Relaxed surfaces of CaS (Fm-3m)

Miller indices refer to the conventional cell with roughly a = 5.7 Å. A slab's termination, or an adsorbate's site, needn't be the most stable one. Unless it was free, the lattice is the bulk crystal's, which may come from another functional.

A (100) slab (3 Ca and 3 S atoms), relaxed in RPBE:
6
Lattice="4.0921 0 0 0 4.0921 0 0 0 20.8072" pbc="T T F"
S 0 0 7.484
Ca 2.046 2.046 7.593
Ca 0 0 10.404
S 2.046 2.046 10.404
Ca 2.046 2.046 13.214
S 0 0 13.323

A (100) slab with H added as an adsorbate (6 Ca, 1 H and 6 S atoms, net moment 1 μB), relaxed in RPBE with the first 8 atoms held:
13
Lattice="4.0921 4.0921 0 -4.0921 4.0921 0 0 0 20.8072" pbc="T T F"
S 0 0 6.234
S 0 4.092 6.234
Ca -2.046 2.046 6.343
Ca 2.046 2.046 6.343
Ca 0 0 9.154
S -2.046 2.046 9.154
S 2.046 2.046 9.154
Ca 0 4.092 9.154
Ca -2.015 2.118 12.019
S 4.052 4.094 12.023
Ca -2.015 6.071 12.019
S 0.111 4.094 12.054
H -1.347 4.096 13.38

A (100) slab with H added as an adsorbate (6 Ca, 1 H and 6 S atoms, net moment 1 μB), relaxed in RPBE with the first 8 atoms held:
13
Lattice="4.0921 4.0921 0 -4.0921 4.0921 0 0 0 20.8072" pbc="T T F"
S 0 0 6.234
S 0 4.092 6.234
Ca -2.046 2.046 6.343
Ca 2.046 2.046 6.343
Ca 0 0 9.154
S -2.046 2.046 9.154
S 2.046 2.046 9.154
Ca 0 4.092 9.154
Ca 2.032 2.033 12.037
S 0.001 4.093 12.03
Ca 2.046 6.136 11.978
S 4.068 4.069 12.091
H -3.239 4.938 13.611
